Relaxed structures: I4/mmm SrGa4(112) on Fm-3m Ag(100)

2 cells of SrGa4(112) on 9 of Ag(100), with [3-1-1] along [011]; the film is strained by −0.7% and −1.7% in the plane and +1.1% along its normal. The learned potential PET-MAD placed the film on the substrate, for up to three pairs of terminations. DFT then relaxed up to 6 Å on each side of the interface, with the rest of the substrate held and the rest of the film rigid, and the same atoms of each slab alone.

The interface (54 Ag, 40 Ga and 10 Sr atoms), relaxed in r2SCAN+rVV10:
104
Lattice="8.6606 0 0 0 8.6606 0 0 0 38.4" pbc="T T F"
Ag 1.441 1.445 7.185
Ag 4.328 1.445 7.185
Ag 7.215 1.445 7.185
Ag 1.441 4.332 7.185
Ag 4.328 4.332 7.185
Ag 7.215 4.332 7.185
Ag 1.441 7.219 7.185
Ag 4.328 7.219 7.185
Ag 7.215 7.219 7.185
Ag 2.885 0 9.193
Ag 5.772 0 9.193
Ag 8.659 0 9.193
Ag 2.885 2.887 9.193
Ag 5.772 2.887 9.193
Ag 8.659 2.887 9.193
Ag 2.885 5.774 9.193
Ag 5.772 5.774 9.193
Ag 8.659 5.774 9.193
Ag 1.444 1.445 11.238
Ag 4.331 1.445 11.238
Ag 7.218 1.445 11.238
Ag 1.444 4.332 11.238
Ag 4.331 4.332 11.238
Ag 7.218 4.332 11.238
Ag 1.444 7.219 11.238
Ag 4.331 7.219 11.238
Ag 7.218 7.219 11.238
Ag 0.014 2.881 13.299
Ag 2.878 2.892 13.277
Ag 5.766 2.88 13.291
Ag 0.019 5.793 13.274
Ag 2.882 5.798 13.298
Ag 5.768 5.789 13.298
Ag 0.023 8.656 13.298
Ag 2.88 8.655 13.3
Ag 5.777 8.653 13.277
Ag 4.274 1.389 15.314
Ag 7.249 1.383 15.29
Ag 4.269 4.364 15.29
Ag 7.26 4.373 15.262
Ag 1.469 1.471 15.385
Ag 1.44 4.36 15.383
Ag 1.468 7.241 15.415
Ag 4.358 7.245 15.384
Ag 7.248 7.214 15.382
Ag 5.744 2.86 17.05
Ag 8.57 2.931 17.315
Ag 5.82 5.686 17.313
Ag 0.035 0.016 17.397
Ag 2.906 5.809 17.396
Ag 5.836 0.034 17.475
Ag 2.953 0.066 17.517
Ag 2.919 2.949 17.477
Ag 0.016 5.788 17.498
Ga 0.273 1.611 19.512
Ga 4.504 6.04 19.512
Ga 0.335 4.199 19.773
Ga 7.09 6.104 19.775
Ga 2.751 1.703 19.929
Ga 4.595 8.519 19.927
Sr 5.857 2.964 20.057
Sr 1.503 7.271 20.121
Ga 2.846 4.276 20.339
Ga 7.167 8.616 20.339
Ga 7.74 4.845 22.086
Ga 3.426 0.531 22.211
Ga 5.936 0.719 22.662
Sr 0.438 1.876 22.735
Ga 3.611 3.042 22.655
Ga 1.579 5.035 22.663
Sr 4.769 6.206 22.735
Ga 7.927 7.345 22.657
Ga 6.129 3.242 23.303
Ga 1.784 7.557 23.331
Ga 2.343 3.767 24.835
Ga 6.673 8.098 24.835
Ga 6.96 1.942 25.445
Ga 2.63 6.272 25.445
Sr 3.734 0.843 25.45
Ga 4.839 4.07 25.455
Sr 8.065 5.174 25.45
Ga 0.509 8.4 25.455
Ga 0.792 2.244 26.063
Ga 5.122 6.574 26.063
Ga 5.662 2.76 27.593
Ga 1.331 7.091 27.593
Sr 2.676 4.112 28.078
Sr 7.006 8.442 28.078
Ga 1.527 0.944 28.247
Ga 5.858 5.274 28.247
Ga 8.17 2.963 28.254
Ga 3.84 7.293 28.254
Ga 4.058 1.166 28.679
Ga 8.388 5.496 28.679
Ga 0.176 1.599 30.554
Ga 4.506 5.929 30.554
Ga 2.735 1.696 30.931
Ga 0.27 4.165 30.916
Ga 7.065 6.026 30.931
Ga 4.601 8.495 30.916
Sr 5.821 2.92 30.955
Sr 1.491 7.25 30.955
Ga 2.757 4.183 31.324
Ga 7.087 8.513 31.324

The strained slab of I4/mmm SrGa4(112) alone (40 Ga and 10 Sr atoms), relaxed in r2SCAN+rVV10:
50
Lattice="8.6606 0 0 0 8.6606 0 0 0 25.6" pbc="T T F"
Ga 0.383 1.824 6.884
Ga 4.713 6.154 6.883
Ga 2.869 1.805 7.288
Sr 5.957 3.067 7.301
Ga 0.365 4.311 7.282
Ga 7.2 6.136 7.288
Sr 1.626 7.397 7.302
Ga 4.695 8.641 7.282
Ga 7.275 0.057 7.683
Ga 2.945 4.388 7.683
Ga 3.408 0.512 9.552
Ga 7.739 4.842 9.552
Ga 5.937 0.739 9.969
Ga 3.631 3.043 9.962
Ga 1.606 5.069 9.969
Ga 7.961 7.373 9.962
Sr 0.441 1.878 10.158
Sr 4.771 6.208 10.157
Ga 6.12 3.232 10.658
Ga 1.79 7.563 10.658
Ga 2.341 3.765 12.186
Ga 6.671 8.095 12.186
Sr 3.733 0.841 12.801
Ga 6.958 1.939 12.796
Ga 4.838 4.067 12.806
Sr 8.063 5.171 12.801
Ga 2.628 6.27 12.796
Ga 0.507 8.398 12.806
Ga 0.79 2.241 13.414
Ga 5.12 6.572 13.414
Ga 5.66 2.758 14.944
Ga 1.33 7.088 14.944
Sr 2.674 4.109 15.429
Sr 7.005 8.44 15.429
Ga 1.526 0.941 15.598
Ga 8.168 2.96 15.604
Ga 5.856 5.271 15.598
Ga 3.838 7.291 15.604
Ga 4.056 1.163 16.03
Ga 8.386 5.493 16.03
Ga 0.174 1.596 17.905
Ga 4.505 5.927 17.905
Ga 2.733 1.693 18.282
Sr 5.82 2.917 18.306
Ga 0.269 4.162 18.267
Ga 7.064 6.024 18.282
Sr 1.49 7.248 18.306
Ga 4.599 8.492 18.267
Ga 2.755 4.18 18.675
Ga 7.085 8.511 18.675
